Relaxed crystal structures

U4Se3S5 (Pm), relaxed in r2SCAN:
{"group": "Pm", "cell": {"a": 7.327, "b": 4.168, "c": 8.638, "beta": 90.24}, "sites": [["U", "1a", 0.264, 0, 0.122], ["U", "1b", 0.2296, 0.5, 0.6305], ["U", "1b", 0.7416, 0.5, 0.8793], ["U", "1a", 0.7658, 0, 0.379], ["S", "1a", 0.1427, 0, 0.4355], ["S", "1b", 0.3591, 0.5, 0.9337], ["S", "1b", 0.8567, 0.5, 0.5718], ["S", "1a", 0.6438, 0, 0.07], ["S", "1a", 0.0281, 0, 0.8384], ["Se", "1b", 0.4684, 0.5, 0.3374], ["Se", "1b", 0.9713, 0.5, 0.1684], ["Se", "1a", 0.5308, 0, 0.6688]]}

U6Se5S7 (Amm2), relaxed in r2SCAN:
{"group": "Amm2", "cell": {"a": 8.317, "b": 12.831, "c": 7.391}, "sites": [["U", "2a", 0, 0, 0.995], ["U", "2b", 0.5, 0, 0.0083], ["U", "8f", 0.2472, 0.3355, 0.0068], ["S", "4c", 0.2456, 0, 0.263], ["S", "8f", 0.2507, 0.1294, 0.8771], ["S", "2a", 0, 0, 0.5994], ["Se", "2b", 0.5, 0, 0.5991], ["Se", "4d", 0, 0.2968, 0.7069], ["Se", "4e", 0.5, 0.2974, 0.711]]}
